Relaxed point defects in InGa3O6 (P-1)

Each is one defect in a periodic cell, named by the atoms that it adds and removes. Nearby atoms may have rearranged, and its site needn't be the most stable one. Unless it was free, the lattice is the bulk crystal's, which may come from another functional.

Zn in place of one Ga atom (Ga23In8O48Zn, charge -1), relaxed in r2SCAN:
80
Lattice="-1.5566 7.6266 5.7478 7.8813 6.302 0.0067 -7.8363 4.9685 -5.7349" pbc="T T T"
O -3.173 9.142 -5.358
Ga -3.134 7.189 -4.68
In -6.248 7.2 -4.616
O -1.561 11.519 -4.398
O -6.253 5.121 -4.256
Ga 0.006 10.55 -4.061
Ga -3.08 10.47 -4.036
O -1.684 7.514 -3.457
O -7.972 7.565 -3.471
O -4.558 7.549 -3.418
O -0.036 9.914 -2.371
O -1.706 3.728 -2.307
O -6.39 10.023 -2.307
O -3.036 9.955 -2.308
O 3.314 10.043 -2.268
Ga -4.657 7.007 -1.666
Ga 1.636 7.008 -1.669
Ga -1.575 7.116 -1.67
Ga 4.709 7.097 -1.676
Ga -3.054 13.313 -1.661
Ga 0.009 13.417 -1.685
O 0.009 6.159 -1.512
O -4.683 12.461 -1.501
O 1.589 12.465 -1.52
O 3.2 6.05 -1.327
O -3.094 6.056 -1.33
O -1.491 12.423 -1.316
In -0.005 4.082 -1.121
In -4.677 10.37 -1.107
Zn -1.519 10.386 -1.063
In 1.561 10.373 -1.12
Ga -3.123 4.101 -1.047
Ga -7.808 10.389 -1.039
O 4.807 8.438 -0.38
O 0.117 14.746 -0.372
O -0.063 2.027 -0.348
O -4.768 8.304 -0.332
O -1.476 8.347 -0.304
O 1.554 8.308 -0.339
O -3.176 14.631 -0.333
O -1.459 16.873 0.344
O -1.624 4.177 0.388
O 1.648 4.286 0.354
O 0.053 10.44 0.449
O -6.323 10.469 0.399
O -3.14 10.573 0.414
O 3.243 10.59 0.35
In -3.096 8.542 1.128
Ga 0.004 8.519 1.055
In 3.179 8.538 1.127
Ga 6.294 8.513 1.06
In -1.513 14.818 1.132
Ga 1.607 14.808 1.061
O -0.006 6.546 1.349
O -4.727 12.863 1.347
O 1.573 12.851 1.341
O -3.114 6.448 1.533
O 3.18 6.455 1.489
O -1.52 12.734 1.538
Ga -1.526 5.517 1.686
Ga 1.558 5.605 1.68
Ga -6.23 11.808 1.697
Ga 0.066 11.79 1.697
Ga -3.164 11.9 1.686
Ga 3.137 11.905 1.674
O -4.835 8.849 2.292
O 1.46 8.842 2.295
O 4.874 8.903 2.32
O 0.19 15.165 2.327
O -1.405 8.892 2.353
O 3.029 11.345 3.422
O 0.171 11.369 3.483
O 6.462 11.37 3.468
Ga -1.514 8.329 4.086
Ga 1.567 8.417 4.067
O 4.735 13.787 4.256
O 0.051 7.38 4.426
In 4.729 11.702 4.62
Ga 1.617 11.721 4.701
O 1.652 9.764 5.359

Zn in place of one Ga atom (Ga23In8O48Zn, charge +1, atomic moments summing to 1.8 μB), loosely relaxed in r2SCAN:
80
Lattice="-1.5566 7.6266 5.7478 7.8813 6.302 0.0067 -7.8363 4.9685 -5.7349" pbc="T T T"
O -3.17 9.135 -5.351
Ga -3.113 7.175 -4.706
In -6.249 7.211 -4.627
O -1.564 11.516 -4.417
O -6.249 5.131 -4.15
Ga -0.01 10.564 -4.054
Ga -3.074 10.474 -4.049
O -7.968 7.532 -3.454
O -1.688 7.529 -3.451
O -4.529 7.551 -3.449
O -1.693 3.697 -2.325
O -6.402 10.021 -2.315
O -2.974 10.032 -2.275
O -0.112 10.007 -2.31
O 3.33 10.03 -2.263
Ga 1.643 6.995 -1.662
Ga -1.554 7.101 -1.675
Ga 4.714 7.091 -1.67
Ga -3.074 13.29 -1.656
Ga -0.031 13.415 -1.669
Zn -4.635 7.011 -1.643
O 0.019 6.148 -1.511
O -4.702 12.441 -1.5
O 1.541 12.44 -1.469
O -3.025 6.017 -1.254
O 3.207 6.042 -1.322
O -1.513 12.344 -1.306
In 0.004 4.069 -1.127
In 1.591 10.331 -1.112
In -4.703 10.356 -1.115
Ga -3.1 4.054 -1.038
Ga -7.816 10.391 -1.039
Ga -1.531 10.384 -1.039
O -1.49 8.434 -0.374
O 4.807 8.422 -0.369
O 0.098 14.743 -0.371
O -0.057 2.017 -0.346
O -4.777 8.349 -0.277
O 1.54 8.304 -0.334
O -3.158 14.616 -0.339
O 1.656 4.286 0.346
O 3.242 10.572 0.348
O -1.609 4.151 0.397
O -6.336 10.484 0.397
O -0.031 10.454 0.39
O -3.05 10.587 0.353
O -1.456 16.884 0.368
In -3.11 8.547 1.138
Ga 0.008 8.504 1.055
In 3.184 8.528 1.14
Ga 6.3 8.507 1.061
In -1.513 14.828 1.145
Ga 1.596 14.831 1.06
O -0.017 6.548 1.325
O -4.713 12.848 1.34
O 1.566 12.836 1.281
O -3.106 6.436 1.464
O 3.18 6.443 1.506
O -1.518 12.743 1.519
Ga -1.514 5.495 1.686
Ga 1.547 5.602 1.672
Ga -6.213 11.8 1.705
Ga 0.052 11.788 1.688
Ga -3.146 11.895 1.68
Ga 3.138 11.889 1.66
O -4.843 8.872 2.301
O -1.408 8.878 2.329
O 1.451 8.861 2.287
O 4.884 8.881 2.334
O 0.19 15.18 2.339
O 3.037 11.357 3.41
O 0.177 11.359 3.463
O 6.458 11.373 3.469
Ga -1.516 8.333 4.078
Ga 1.556 8.418 4.06
O 4.739 13.772 4.214
O 0.045 7.388 4.461
In 4.732 11.695 4.624
Ga 1.62 11.71 4.693
O 1.657 9.76 5.353

Zn in place of one Ga atom (Ga23In8O48Zn, atomic moments summing to 0.9 μB), loosely relaxed in r2SCAN:
80
Lattice="-1.5566 7.6266 5.7478 7.8813 6.302 0.0067 -7.8363 4.9685 -5.7349" pbc="T T T"
O -3.173 9.132 -5.353
Ga -3.121 7.169 -4.694
In -6.252 7.193 -4.611
O -1.569 11.516 -4.402
O -6.261 5.118 -4.187
Ga -0.011 10.56 -4.056
Ga -3.081 10.469 -4.047
O -7.978 7.537 -3.453
O -1.685 7.529 -3.455
O -4.536 7.572 -3.452
O -1.69 3.679 -2.325
O -6.408 10.019 -2.317
O -2.976 10.035 -2.273
O -0.118 9.992 -2.315
O 3.321 10.023 -2.267
Zn -4.639 6.992 -1.652
Ga 1.64 6.995 -1.666
Ga -1.57 7.089 -1.678
Ga 4.708 7.086 -1.668
Ga -3.08 13.281 -1.654
Ga -0.018 13.403 -1.669
O 0.016 6.147 -1.512
O -4.707 12.434 -1.496
O 1.537 12.438 -1.465
O -3.026 6.007 -1.275
O 3.199 6.038 -1.323
O -1.514 12.342 -1.312
Ga -3.106 4.068 -1.053
In -0.002 4.066 -1.123
In -4.707 10.341 -1.111
In 1.585 10.353 -1.123
Ga -7.82 10.388 -1.038
Ga -1.531 10.382 -1.044
O -1.488 8.427 -0.378
O 4.802 8.426 -0.371
O 0.092 14.74 -0.372
O -0.06 2.012 -0.345
O 1.534 8.31 -0.34
O -4.779 8.353 -0.276
O -3.166 14.61 -0.34
O 1.649 4.276 0.348
O -1.615 4.149 0.397
O -6.343 10.483 0.397
O -0.035 10.454 0.393
O -3.046 10.584 0.353
O 3.234 10.571 0.351
O -1.468 16.877 0.364
In -3.122 8.531 1.126
Ga -0.001 8.5 1.053
In 3.179 8.525 1.135
Ga 6.294 8.505 1.063
In -1.515 14.823 1.142
Ga 1.605 14.823 1.056
O -0.022 6.54 1.323
O -4.715 12.841 1.347
O 1.564 12.839 1.308
O -3.111 6.436 1.505
O 3.174 6.439 1.506
O -1.524 12.739 1.521
Ga -1.527 5.495 1.688
Ga 1.544 5.596 1.671
Ga -6.228 11.804 1.703
Ga 0.051 11.793 1.689
Ga -3.151 11.886 1.683
Ga 3.137 11.895 1.659
O 1.445 8.85 2.285
O -4.843 8.87 2.308
O -1.418 8.867 2.326
O 4.874 8.877 2.336
O 0.188 15.175 2.334
O 3.029 11.347 3.411
O 0.168 11.355 3.464
O 6.455 11.362 3.47
Ga -1.523 8.327 4.076
Ga 1.551 8.407 4.061
O 4.733 13.774 4.244
O 0.037 7.377 4.434
In 4.727 11.69 4.618
Ga 1.614 11.706 4.691
O 1.652 9.755 5.35

Zn in place of one Ga atom (Ga23In8O48Zn, charge +3, atomic moments summing to 1.7 μB), loosely relaxed in r2SCAN:
80
Lattice="-1.5566 7.6266 5.7478 7.8813 6.302 0.0067 -7.8363 4.9685 -5.7349" pbc="T T T"
O -3.221 9.02 -5.486
Ga -3.3 7.132 -4.885
In -6.284 7.226 -4.614
O -1.49 11.58 -4.476
Zn -3.093 10.523 -4.359
O -6.238 5.134 -4.218
Ga -4.665 4.196 -4.023
Ga 0.043 10.569 -4.035
O -7.993 7.577 -3.453
O -4.53 7.562 -3.456
O -1.945 8.057 -3.08
O -2.442 9.274 -2.772
O -1.697 3.706 -2.352
O -6.409 9.981 -2.31
O 3.332 10.017 -2.264
O -0.125 10.06 -2.265
Ga -4.663 7.018 -1.697
Ga 4.683 7.139 -1.667
Ga 0.02 13.398 -1.692
O -0.023 6.182 -1.622
Ga 1.629 7.041 -1.643
Ga -3.068 13.298 -1.64
O 1.602 12.467 -1.507
Ga -1.573 7.053 -1.376
O -1.507 12.316 -1.38
O -4.683 12.436 -1.441
O -3.099 6.057 -1.325
O 3.188 6.087 -1.295
Ga -3.111 4.074 -1.055
In -0.004 4.081 -1.144
In -4.794 10.396 -1.064
In 1.641 10.381 -1.087
Ga -7.839 10.368 -1.048
Ga -1.353 10.468 -0.83
O -4.678 8.37 -0.393
O 4.806 8.452 -0.354
O 0.123 14.73 -0.381
O -0.072 2.056 -0.342
O 1.516 8.336 -0.316
O -1.446 8.508 -0.277
O -3.17 14.571 -0.22
O -3.03 10.618 0.221
O 1.642 4.299 0.328
O -1.625 4.214 0.366
O -6.341 10.474 0.428
O 3.265 10.586 0.356
O -1.525 16.851 0.415
O 0.045 10.52 0.471
Ga 6.291 8.609 1.041
Ga 0.033 8.507 1.143
In -1.455 14.821 1.082
Ga 1.606 14.841 1.091
In 3.185 8.524 1.159
In -3.105 8.563 1.173
O -0.023 6.545 1.323
O 1.612 12.911 1.324
O -4.699 12.886 1.379
O -1.533 12.774 1.478
O -3.091 6.48 1.565
Ga -1.52 5.505 1.717
Ga 1.555 5.592 1.669
O 3.161 6.469 1.689
Ga -3.146 11.901 1.658
Ga 0.1 11.898 1.719
Ga 3.158 11.911 1.653
O -4.825 8.904 2.295
O 1.465 8.868 2.313
O 0.159 15.209 2.344
O -1.419 8.912 2.375
O 4.888 8.906 2.36
O 3.017 11.322 3.379
O 6.437 11.319 3.491
O 0.156 11.408 3.458
Ga 1.525 8.346 4.047
Ga -1.526 8.351 4.118
O 0.005 7.331 4.426
O 4.711 13.799 4.374
Ga 1.595 11.732 4.647
In 4.701 11.663 4.584
O 1.555 9.703 5.304

Zn in place of one Ga atom (Ga23In8O48Zn, charge +2, atomic moments summing to 0.9 μB), loosely relaxed in r2SCAN:
80
Lattice="-1.5566 7.6266 5.7478 7.8813 6.302 0.0067 -7.8363 4.9685 -5.7349" pbc="T T T"
O -3.198 9.013 -5.495
Ga -3.13 7.182 -4.684
In -6.237 7.152 -4.609
O -1.335 11.685 -4.273
O -6.205 5.086 -4.144
Ga 0.061 10.528 -4.007
O -4.537 7.555 -3.405
O -1.708 7.584 -3.439
O -7.912 7.675 -3.429
O -3.826 10.98 -3.03
O -1.678 3.674 -2.361
O -6.433 10.022 -2.261
O 3.366 9.976 -2.258
O -0.138 9.971 -2.247
Ga -4.645 6.955 -1.678
Ga -1.561 7.089 -1.678
Ga 4.695 7.13 -1.709
Ga 0.043 13.416 -1.677
Ga 1.644 6.987 -1.621
Ga -3.024 13.249 -1.649
O 0.01 6.141 -1.519
O 1.6 12.434 -1.469
O -4.686 12.43 -1.372
O -3.065 6.039 -1.307
O -1.455 12.297 -1.34
O 3.223 6.056 -1.229
Ga -3.075 4.08 -1.065
In 0.012 4.054 -1.146
In 1.642 10.34 -1.139
In -4.778 10.332 -1.043
Ga -7.871 10.373 -0.992
Ga -1.314 10.445 -0.818
O -0.042 2.038 -0.353
O -4.705 8.321 -0.383
O -1.479 8.464 -0.39
O 1.566 8.3 -0.286
O 4.808 8.409 -0.341
O -3.132 14.551 -0.324
O 0.101 14.727 -0.344
O -3.004 10.585 0.208
O 1.662 4.259 0.341
O 3.261 10.618 0.327
O -1.623 4.164 0.371
O -6.338 10.444 0.433
O -1.499 16.866 0.385
O 0.07 10.442 0.494
Zn 5.11 5.669 0.923
In -3.086 8.509 1.108
Ga 0.039 8.457 1.117
In 3.216 8.643 1.144
Ga 6.36 8.584 1.095
Ga 1.573 14.823 1.095
In -1.527 14.826 1.176
O -0.031 6.51 1.309
O -4.688 12.822 1.321
O 1.59 12.894 1.346
O -1.499 12.717 1.48
O 3.151 6.38 1.631
O -3.112 6.457 1.57
Ga -3.124 11.882 1.647
Ga 3.138 11.925 1.649
Ga 1.421 5.443 1.713
Ga -1.552 5.495 1.677
Ga -6.186 11.784 1.725
Ga 0.106 11.851 1.733
O 1.5 8.724 2.324
O -4.808 8.877 2.26
O -1.415 8.822 2.356
O 4.89 8.896 2.362
O 0.178 15.182 2.382
O 2.997 11.262 3.345
O 0.188 11.342 3.474
O 6.468 11.343 3.454
Ga -1.575 8.295 4.126
Ga 1.512 8.369 4.109
O 4.665 13.739 4.396
O 0 7.348 4.469
In 4.713 11.569 4.515
Ga 1.629 11.657 4.672
O 1.634 9.698 5.375
